Relaxed surfaces of NdGaSi2O7 (P21/c)

Miller indices refer to the conventional cell with roughly a = 7.0 Å, b = 6.3 Å, c = 12.6 Å, beta = 117.0°. A slab's termination, or an adsorbate's site, needn't be the most stable one. Unless it was free, the lattice is the bulk crystal's, which may come from another functional.

A (10-1) slab (8 Ga, 8 Nd, 56 O and 16 Si atoms), relaxed in r2SCAN+rVV10:
88
Lattice="6.3511 0 0 0 11.2633 0 0 0 30.3191" pbc="T T F"
O 0.845 8.194 7.86
O 4.333 8.366 7.977
Ga 2.572 8.099 8.464
O 0.687 5.248 8.633
Si 5.824 8.566 8.712
O 4.242 0.69 8.8
O 3.207 4.222 9.232
O 6.117 10.105 9.252
Si 1.899 5.014 9.634
Si 5.369 0.221 9.821
Nd 5.166 5.116 9.906
Nd 2.422 0.151 10.022
O 2.712 6.577 9.986
O 5.684 7.558 10.009
O 2.332 9.03 10.058
O 0.296 1.231 10.153
O 1.067 4.466 10.998
Si 2.514 7.83 11.159
O 4.558 11.151 11.188
O 2.543 2.171 11.273
Ga 0.651 2.598 11.427
O 5.112 3.127 11.386
Ga 5.699 7.83 11.842
O 1.242 7.321 12.001
O 3.797 8.25 12.047
Si 3.754 2.72 12.196
O 2.02 10.741 12.249
O 5.145 6.013 12.286
O 3.27 4.191 12.842
O 6.139 9.319 12.847
O 0.775 2.734 13.305
Nd 4.136 10.45 13.347
O 4.014 1.697 13.436
Si 1.009 10.244 13.368
Nd 0.907 5.235 13.457
Si 4.142 5.438 13.48
O 0.103 0.222 13.98
O 2.916 6.332 14.011
O 2.044 9.627 14.508
Si 0.596 1.714 14.57
O 5.16 5.013 14.612
O 0.578 7.362 14.789
Ga 2.479 7.816 15.025
O 4.371 8.342 14.987
O 1.98 1.32 15.332
Ga 3.873 1.846 15.294
O 5.773 2.3 15.53
O 1.191 4.65 15.707
Si 5.755 7.948 15.749
O 4.307 0.035 15.811
O 3.435 3.33 16.309
O 6.248 9.441 16.339
Si 2.209 4.224 16.839
Nd 5.445 4.427 16.862
O 2.337 7.965 16.883
O 5.576 6.928 17.014
Nd 2.215 10.476 16.972
Si 5.342 10.681 16.951
O 0.213 0.343 17.472
O 3.082 5.471 17.477
O 1.206 3.649 18.033
Si 2.597 6.942 18.123
O 4.331 10.185 18.07
O 2.554 1.412 18.272
O 5.109 2.342 18.318
Ga 0.652 1.832 18.477
O 1.239 6.535 18.933
Ga 5.7 7.064 18.892
O 3.808 7.492 19.046
O 1.793 9.775 19.131
Si 3.837 1.832 19.161
O 5.285 5.196 19.321
O 6.055 8.432 20.166
O 4.02 0.632 20.261
O 0.667 2.104 20.31
O 3.64 3.085 20.333
Nd 3.929 9.511 20.297
Nd 1.185 4.546 20.413
Si 0.982 9.441 20.498
Si 4.452 4.649 20.685
O 3.144 5.441 21.088
O 0.234 10.82 21.067
O 2.109 8.973 21.519
Si 0.527 1.096 21.607
O 5.664 4.415 21.686
Ga 3.779 1.563 21.855
O 2.018 1.296 22.343
O 5.506 1.468 22.459

A (10-4) slab (16 Ga, 16 Nd, 112 O and 32 Si atoms), relaxed in r2SCAN+rVV10 with the first 80 atoms held:
176
Lattice="6.3511 0 0 0 25.0804 0 0 0 28.5457" pbc="T T F"
Ga 0.697 4.736 11.986
Ga 2.478 17.277 11.986
O 3.428 7.367 12.058
Nd 0.909 10.856 12.141
O 6.099 19.908 12.058
Nd 2.266 23.396 12.141
O 5.198 12.256 12.174
O 4.329 24.796 12.174
O 4.014 2.608 12.272
Si 4.153 10.973 12.295
O 5.513 15.148 12.272
Si 5.373 23.513 12.295
O 5.164 5.073 12.426
O 4.363 17.613 12.426
Si 3.783 4.211 12.48
O 5.147 9.762 12.544
Si 5.743 16.751 12.48
O 4.38 22.303 12.544
Si 0.608 1.659 12.917
O 1.204 8.648 12.853
Si 2.568 14.199 12.917
O 1.972 21.188 12.853
O 1.988 0.797 12.972
O 1.187 13.337 12.972
O 0.838 3.262 13.126
Si 2.198 7.437 13.102
O 2.338 15.802 13.126
Si 0.978 19.977 13.102
O 1.153 6.154 13.223
O 2.022 18.694 13.223
Nd 5.442 7.554 13.257
O 2.923 11.043 13.339
Nd 4.085 20.095 13.257
O 0.252 23.583 13.339
Ga 3.873 1.133 13.411
Ga 5.654 13.674 13.411
O 5.775 1.177 13.924
O 3.752 13.717 13.924
O 3.273 4.478 14.056
O 6.254 17.018 14.056
O 3.079 7.618 14.489
O 0.097 20.158 14.489
O 0.576 10.918 14.621
O 2.6 23.459 14.621
Ga 2.478 10.962 15.134
Ga 0.697 23.502 15.134
O 3.428 1.053 15.207
O 6.099 13.593 15.207
Nd 0.909 4.541 15.289
O 5.198 5.941 15.322
Nd 2.266 17.081 15.289
O 4.329 18.481 15.322
Si 4.153 4.658 15.444
O 5.513 8.833 15.42
Si 5.373 17.198 15.444
O 4.014 21.374 15.42
Si 5.743 10.436 15.628
O 4.363 11.299 15.574
Si 3.783 22.976 15.628
O 5.164 23.839 15.574
O 5.147 3.448 15.692
O 4.38 15.988 15.692
O 1.204 2.333 16.002
O 1.972 14.873 16.002
O 1.187 7.022 16.12
Si 2.568 7.885 16.066
O 1.988 19.562 16.12
Si 0.608 20.425 16.066
Si 2.198 1.123 16.25
O 2.338 9.488 16.274
Si 0.978 13.663 16.25
O 0.838 22.028 16.274
Nd 5.442 1.24 16.405
O 2.022 12.38 16.372
Nd 4.085 13.78 16.405
O 1.153 24.92 16.372
O 2.923 4.728 16.487
O 0.252 17.268 16.487
Ga 5.654 7.359 16.559
Ga 3.873 19.899 16.559
O 0.263 4.87 7.853
O 2.912 17.41 7.853
O 2.515 10.712 8.327
O 0.661 23.252 8.327
O 6.214 0.853 8.913
Ga 0.811 10.977 8.934
O 5.288 11.257 8.867
O 3.312 13.393 8.913
Ga 2.365 23.517 8.934
O 4.238 23.797 8.867
O 4.493 3.397 8.977
Nd 2.259 4.53 9.022
Si 5.517 4.665 8.996
O 5.034 15.937 8.977
Nd 0.917 17.07 9.022
Si 4.009 17.205 8.996
O 4.353 5.859 9.171
Si 3.855 10.448 9.24
O 5.174 18.399 9.171
Si 5.672 22.988 9.24
O 4.22 8.885 9.298
O 5.307 21.425 9.298
O 2.116 2.276 9.564
O 1.059 14.816 9.564
O 1.97 7.063 9.772
O 1.206 19.603 9.772
Si 1.05 1.129 9.914
Si 2.126 13.669 9.914
Nd 4.315 1.35 10.031
Nd 5.211 13.891 10.031
O 0.797 9.512 10.115
O 1.046 12.389 10.148
O 2.378 22.052 10.115
O 2.13 24.929 10.148
Ga 3.931 7.334 10.179
Si 0.766 7.945 10.243
Ga 5.596 19.874 10.179
Si 2.41 20.486 10.243
O 0.225 4.488 10.265
O 2.951 17.028 10.265
O 3.401 10.885 10.826
O 6.126 23.425 10.826
O 5.845 7.304 10.882
O 3.681 19.844 10.882
O 0.178 1.426 11.324
O 2.998 13.966 11.324
O 2.609 4.686 11.463
O 0.567 17.226 11.463
O 3.742 7.409 17.083
O 5.784 19.95 17.083
O 6.173 10.67 17.221
O 3.354 23.21 17.221
O 2.95 1.21 17.719
O 0.506 4.792 17.663
O 0.225 13.751 17.719
O 2.67 17.332 17.663
Si 5.585 4.15 18.303
O 6.126 7.607 18.281
Si 3.941 16.69 18.303
O 3.401 20.148 18.281
O 5.554 2.584 18.431
Ga 2.42 4.762 18.367
O 4.222 12.247 18.398
O 3.973 15.124 18.431
Ga 0.756 17.302 18.367
O 5.305 24.787 18.398
Nd 2.036 10.745 18.515
Nd 1.14 23.285 18.515
Si 5.301 10.967 18.631
Si 4.226 23.507 18.631
O 4.382 5.033 18.774
O 5.145 17.573 18.774
O 4.235 9.82 18.982
O 5.292 22.36 18.982
O 2.131 3.21 19.248
O 1.044 15.75 19.248
Si 2.496 1.647 19.306
Si 0.679 14.187 19.306
O 1.999 6.237 19.375
O 1.177 18.777 19.375
Nd 4.092 7.565 19.524
Nd 5.434 20.106 19.524
Ga 5.54 1.118 19.612
Si 0.834 7.431 19.55
O 1.858 8.698 19.569
O 0.137 11.243 19.633
Ga 3.986 13.659 19.612
Si 2.342 19.971 19.55
O 1.317 21.239 19.569
O 3.039 23.783 19.633
O 1.063 0.839 19.679
O 2.113 13.379 19.679
O 3.836 1.383 20.219
O 5.69 13.923 20.219
O 6.088 7.225 20.693
O 3.439 19.766 20.693

A (11-4) slab (16 Ga, 16 Nd, 112 O and 32 Si atoms), relaxed in r2SCAN+rVV10 with the first 84 atoms held:
176
Lattice="9.4933 0 0 -2.3039 18.7275 0 0 0 29.5109" pbc="T T F"
Si 6.875 12.531 12.008
Si 2.189 17.305 12.009
O 4.207 2.607 12.172
O 2.361 7.659 12.218
O 8.763 4.132 12.331
O 7.998 11.437 12.396
O 5.283 12.231 12.363
Si 7.211 3.894 12.549
O 0.583 9.752 12.503
O 3.18 10.23 12.59
O 0.673 17.5 12.573
O -0.448 7.088 12.659
O 7.098 13.953 12.672
Nd 1.172 5.395 12.839
Ga 6.788 0.653 12.883
Si 2.029 9.109 12.879
Ga 1.795 0.277 13.016
Nd 4.823 14.516 13.249
O 2.875 16.335 13.194
O 5.859 9.761 13.289
O 0.381 1.594 13.401
Nd -0.887 15.567 13.441
O 1.06 13.747 13.496
Ga 4.445 11.079 13.674
Si 4.21 2.246 13.811
Ga -0.549 10.702 13.807
Nd 5.067 5.96 13.852
O 6.688 4.267 14.031
O 6.331 16.129 14.018
O 3.059 1.125 14.1
Si 8.522 7.461 14.141
O 3.262 12.583 14.117
O 5.657 1.603 14.188
O -1.347 17.852 14.327
O 5.431 18.646 14.294
O 6.969 7.223 14.359
O 3.878 3.697 14.473
O 2.033 8.749 14.518
O 1.087 3.758 14.745
O -0.777 9.006 14.713
Si 1.747 12.778 14.681
Si 6.554 17.552 14.683
Si 0.244 2.363 14.83
O 2.767 6.134 14.798
O 0.904 11.382 14.766
Si 2.626 16.316 14.828
O -0.042 6.392 14.992
O 7.605 11.444 15.038
O 4.514 7.917 15.152
O 3.749 15.222 15.217
O 1.034 16.016 15.184
O 5.827 13.537 15.323
O 8.222 2.557 15.394
Si 2.962 7.679 15.37
O -1.069 14.015 15.411
O 4.796 10.873 15.48
O 2.849 17.738 15.493
Ga 2.539 4.439 15.704
Nd 6.417 9.18 15.659
Si 7.274 12.894 15.7
Ga 7.039 4.062 15.837
O 0.93 1.393 16.015
O 1.61 13.546 16.11
Nd 0.574 18.301 16.07
O 5.625 5.379 16.222
Nd 6.661 0.625 16.262
O 6.304 17.532 16.317
Ga 0.196 14.864 16.495
Si -0.039 6.031 16.632
Ga 4.695 14.487 16.628
Nd 0.818 9.745 16.672
O 4.386 1.187 16.839
O 8.303 4.91 16.921
O 2.439 8.052 16.852
O -0.987 16.368 16.938
O 1.408 5.388 17.008
Si 4.273 11.246 16.961
O 6.201 2.909 17.148
O 3.486 3.703 17.115
O 2.72 11.008 17.18
O -0.371 7.482 17.293
O 7.277 12.534 17.339
Si 4.609 2.61 17.503
Si 6.991 16.563 17.502
O 6.261 12.704 7.878
O 0.811 1.146 9.049
Si 6.347 13.543 9.162
O 7.214 14.922 9.347
O -0.438 17.343 9.333
O 5.631 5.878 9.37
O 3.53 0.639 9.471
O 7.059 3.42 9.532
Si 1.987 0.221 9.663
O 2.969 7.142 9.693
O 4.724 13.871 9.724
O 3.998 3.574 9.856
Si 6.797 4.939 9.965
O 8.179 5.807 10.015
Nd 5.298 1.793 10.068
Ga -0.904 15.811 10.079
O 0.392 8.058 10.181
O 2.147 9.753 10.167
Si 1.998 8.155 10.408
O 7 12.525 10.391
Ga 3.66 15.203 10.386
Nd -0.285 10.508 10.511
Nd 3.68 11.529 10.527
Ga 4.415 6.452 10.55
O 2.422 16.511 10.59
O 5.159 9.943 10.672
Nd -0.076 2.199 10.869
Ga 8.369 7.31 10.922
O 1.114 12.265 11.059
O 7.45 8.869 11.224
O 1.561 0.581 11.269
Si 3.345 3.747 11.277
O 0.186 14.799 11.317
O 5.034 16.066 11.381
O 1.751 3.606 11.462
Si 6.163 17.148 11.462
O 5.801 18.669 11.514
O 6.309 4.866 11.621
O 2.885 13.974 11.584
O -1.856 16.653 11.558
Si 5.875 9.048 11.788
Si 1.275 13.68 11.817
O 3.596 5.28 11.882
O 5.241 7.527 11.88
O 3.06 18.682 11.925
O 7.056 2.308 12.043
O 4.428 12.832 17.467
O 6.243 7.613 17.631
O 7.888 9.86 17.629
O 6.119 15.186 17.586
Si 0.715 1.46 17.694
Si 5.608 6.092 17.723
O 8.599 1.166 17.927
O 5.174 10.274 17.89
O 0.24 11.534 18.049
O 3.379 15.199 17.997
Si 3.017 16.72 18.049
O 1.543 17.214 17.952
O 4.146 17.801 18.13
O 1.805 0.341 18.194
Si -1.354 11.393 18.234
O 0.429 14.56 18.242
O 4.034 6.271 18.287
O 0.877 2.875 18.452
Ga 3.115 7.83 18.589
Nd 2.067 12.942 18.642
O 6.325 5.197 18.839
O 6.757 17.356 18.921
Nd 7.804 3.612 18.984
Nd 2.276 4.632 19
Ga 7.068 8.688 18.96
O 4.484 2.615 19.12
Si -0.007 6.985 19.103
Ga 5.52 18.665 19.125
O -0.156 5.387 19.344
O 1.599 7.082 19.33
Nd 6.186 13.347 19.443
Ga 0.59 18.056 19.432
O 3.304 9.333 19.496
Si 4.686 10.201 19.546
O 7.486 11.566 19.655
O 6.759 1.269 19.787
O -0.978 7.998 19.818
Si 0.004 14.919 19.848
O 4.425 11.72 19.979
O -1.54 14.501 20.04
O 5.852 9.263 20.141
O 4.27 0.218 20.164
O 0.124 16.525 20.178
Si 5.137 1.597 20.349
O 1.18 13.994 20.462
O 5.223 2.436 21.633

A (110) slab (12 Ga, 12 Nd, 84 O and 24 Si atoms), relaxed in r2SCAN+rVV10:
132
Lattice="9.4933 0 0 -4.2945 11.8394 0 0 0 28.2021" pbc="T T F"
Nd 8.665 0.77 7.965
O 6.254 6.395 7.957
O -0.594 10.305 8.032
O -3.201 11.248 8.012
O 3.472 10.529 8.13
O 6.303 1.044 8.218
O 2.736 3.304 8.319
Nd 1.196 9.192 8.259
O -0.449 7.557 8.458
Ga 7.055 4.964 8.566
O 3.561 6.439 8.626
O 5.147 8.585 8.573
O 3.207 0.889 8.659
O -0.82 4.272 8.7
Si -1.741 11.22 8.681
Si 5.096 7.018 8.904
O 5.656 3.984 9.098
Ga 3.019 4.804 9.137
O 0.714 1.866 9.236
Si 2.311 2.066 9.255
Si 4.26 9.731 9.289
Si 6.267 0.859 9.786
O 1.404 5.233 9.988
Si -0.689 7.618 10.021
O 2.979 8.971 10.006
Si -0.119 4.687 10.132
O 7.824 0.947 10.209
O -1.765 11.047 10.357
O 5.218 6.78 10.501
O 0.755 8.24 10.516
O 5.079 10.51 10.461
O 1.305 11.299 10.455
Si 5.343 3.631 10.637
O -0.973 6.064 10.606
O 5.389 1.975 10.724
O -1.921 8.334 10.835
O 2.508 2.088 10.947
O 3.841 4.315 10.877
O -0.368 3.563 11.266
Nd 2.923 6.847 11.349
Ga 1.686 9.702 11.346
Ga -2.852 9.9 11.339
Nd 0.243 1.075 11.44
O 6.417 4.315 11.636
Nd 4.044 0.337 12.2
Ga 2.635 3.396 12.324
Nd 6.661 6.73 12.348
O 2.905 8.967 12.55
O 0.251 9.813 12.591
Ga 7.786 3.603 12.693
O 1.863 5.032 12.686
O 5.572 8.959 12.689
O -2.515 11.303 12.769
O 8.083 1.818 12.996
O 4.381 6.358 13.057
O 0.866 7.248 13.114
O 4.213 11.231 13.109
O 4.193 2.748 13.16
O 1.275 2.448 13.304
O -0.913 5.227 13.348
Si 4.198 9.589 13.308
O 5.988 0.185 13.582
Si 0.67 5.68 13.57
Si 0.155 8.636 13.712
Si 7.524 0.537 13.798
O -1.382 8.174 13.949
O 6.581 3.665 14.253
Si -2.325 11.303 14.404
Si 5.044 3.203 14.49
Si 4.529 6.16 14.632
O -0.789 11.654 14.62
Si 1 2.25 14.894
O 6.111 6.612 14.854
O 3.923 9.392 14.898
O 1.006 9.091 15.042
O 0.986 0.608 15.093
O 4.333 4.591 15.088
O 0.818 5.481 15.145
O -2.884 10.022 15.206
O 7.713 0.536 15.433
O -0.373 2.881 15.513
O 3.336 6.807 15.516
Ga -2.587 8.237 15.509
O 4.948 2.027 15.611
O 2.294 2.872 15.652
Nd -1.463 5.109 15.854
Ga 2.564 8.443 15.878
Nd 1.155 11.502 16.002
O -1.218 7.525 16.566
Nd 4.956 10.764 16.762
Ga 8.051 1.939 16.863
Ga 3.513 2.138 16.856
Nd 2.276 4.993 16.853
O 5.567 8.277 16.936
O 1.358 7.524 17.325
O 2.691 9.752 17.255
O 7.12 3.505 17.368
O -0.19 9.864 17.478
O 6.172 5.775 17.596
Si -0.145 8.208 17.565
O 3.894 0.54 17.747
O 0.119 1.329 17.741
O 4.444 3.599 17.686
O -0.019 5.059 17.701
O 6.964 0.793 17.845
O -2.625 10.892 17.993
Si 5.318 7.153 18.07
O 2.22 2.869 18.197
Si 5.888 4.221 18.181
O 3.795 6.607 18.214
Si -1.068 10.981 18.416
Si 0.939 2.108 18.913
Si 2.888 9.774 18.947
O 4.485 9.974 18.966
Ga 2.18 7.035 19.065
O -0.457 7.855 19.104
Si 0.103 4.821 19.298
Si 6.94 0.62 19.521
O 6.019 7.567 19.502
O 1.991 10.95 19.543
O 0.052 3.254 19.629
O 1.638 5.401 19.576
Ga -1.856 6.875 19.637
O 5.648 4.283 19.744
Nd 4.003 2.647 19.943
O 2.462 8.535 19.883
O -1.104 10.796 19.984
O 1.727 1.31 20.072
O 8.399 0.591 20.19
O 5.793 1.534 20.17
O -1.055 5.444 20.245
Nd -3.466 11.069 20.237

A (101) slab (12 Ga, 12 Nd, 84 O and 24 Si atoms), relaxed in r2SCAN+rVV10:
132
Lattice="6.3511 0 0 0 17.0275 0 0 0 30.8581" pbc="T T F"
O 5.196 16.225 7.979
O 4.166 12.654 8.337
O 2.55 15.444 8.374
O 0.331 14.082 8.471
Ga 0.645 15.969 8.461
O 0.838 4.018 8.774
Si 3.986 15.95 8.987
Si 5.363 13.334 9.106
O 0.983 0.465 9.315
O 3.094 5.542 9.478
Nd 2.278 13.238 9.514
Si 2.047 4.372 9.753
Nd 5.215 4.47 9.881
O 4.52 14.558 9.93
O 3.179 3.141 10.056
O 6.199 12.308 10.107
O 3.836 16.959 10.232
O 4.416 10.355 10.284
O 0.786 9.848 10.536
O 5.29 6.745 10.575
O 5.651 2.033 10.722
Si 0.556 0.996 10.77
Ga 2.678 10.046 10.849
Si 5.848 10.828 10.848
Ga 3.713 1.649 10.965
O 2.899 8.25 10.975
O 1.079 4.849 11.113
O 2.039 14.773 11.213
Si 4.173 7.381 11.545
O 2.385 11.774 11.516
O 1.887 1.393 11.629
O 0.079 16.629 11.638
Nd 0.889 7.28 11.763
Nd 4.157 15.597 12.247
Si 1.022 15.429 12.265
O 5.068 4.427 12.39
O 3.271 6.303 12.44
O 5.093 8.265 12.54
O 5.729 11.175 12.452
O 6.158 14.44 12.672
O 4.289 1.009 12.803
Ga 0.657 4.208 12.808
O 2.554 3.781 13.12
Si 2.628 12.179 13.09
O 3.852 13.248 13.07
Si 3.734 4.888 13.185
Ga 5.752 12.786 13.389
O 2.05 15.977 13.434
O 0.206 2.559 13.502
O 1.23 8.906 13.46
O 0.763 5.835 13.774
Si 5.34 1.606 13.94
O 3.103 10.775 13.875
O 1.279 12.591 13.884
Nd 2.236 1.545 14.118
Nd 5.432 9.621 14.359
O 6.247 0.387 14.618
Si 2.186 9.555 14.551
O 4.016 5.28 14.754
O 4.388 15.679 14.762
O 4.358 2.265 14.989
O 3.402 8.614 15.032
O 5.219 12.207 15.166
Ga 2.487 15.431 15.245
Si 0.58 6.25 15.333
O 5.766 7.391 15.397
O 0.585 14.955 15.461
Si 5.771 16.095 15.525
Ga 3.864 6.915 15.613
O 1.133 10.139 15.693
O 2.949 13.731 15.826
O 1.993 3.053 15.869
O 2.335 0.038 16.104
O 1.963 6.667 16.096
O 0.104 4.931 16.24
Si 4.165 12.791 16.307
Nd 0.92 12.725 16.499
Nd 4.116 3.773 16.74
Si 1.011 3.712 16.918
O 5.072 9.755 16.974
O 3.248 11.571 16.983
O 5.588 16.511 17.084
O 6.145 2.759 17.356
O 4.302 6.368 17.424
O 5.121 13.439 17.398
Ga 0.599 9.56 17.469
Si 2.617 0.43 17.673
O 3.797 1.537 17.738
O 2.499 9.098 17.788
Si 3.724 10.167 17.768
Ga 5.694 1.11 18.05
O 2.062 4.309 18.055
O 0.193 7.906 18.186
O 1.258 14.081 18.318
O 0.622 11.171 18.406
O 3.08 16.043 18.418
O 1.283 0.891 18.468
Nd 2.194 6.748 18.611
Si 5.329 6.917 18.593
Nd 5.462 15.065 19.095
O 4.464 3.926 19.229
O 6.272 5.717 19.22
O 3.966 10.572 19.342
Si 2.178 14.964 19.314
O 4.312 7.572 19.646
O 5.272 0.469 19.745
Ga 2.638 3.669 19.893
O 3.452 14.096 19.883
Si 0.503 11.518 20.01
Ga 3.673 12.3 20.009
O 0.7 3.285 20.136
Si 5.796 4.323 20.089
O 5.565 12.498 20.322
O 1.061 15.6 20.284
O 2.515 5.386 20.626
O 1.935 11.991 20.574
O 3.172 2.177 20.802
O 0.152 10.037 20.751
O 1.831 7.788 20.928
Nd 1.136 0.848 20.977
Si 4.304 0.946 21.105
Nd 4.073 9.107 21.344
O 3.257 16.804 21.381
O 5.368 4.853 21.543
Si 0.988 9.012 21.752
Si 2.365 6.396 21.871
O 5.513 1.3 22.084
Ga 5.706 6.377 22.397
O 6.02 8.263 22.387
O 3.801 6.901 22.484
O 2.185 9.691 22.521
O 1.155 6.121 22.879
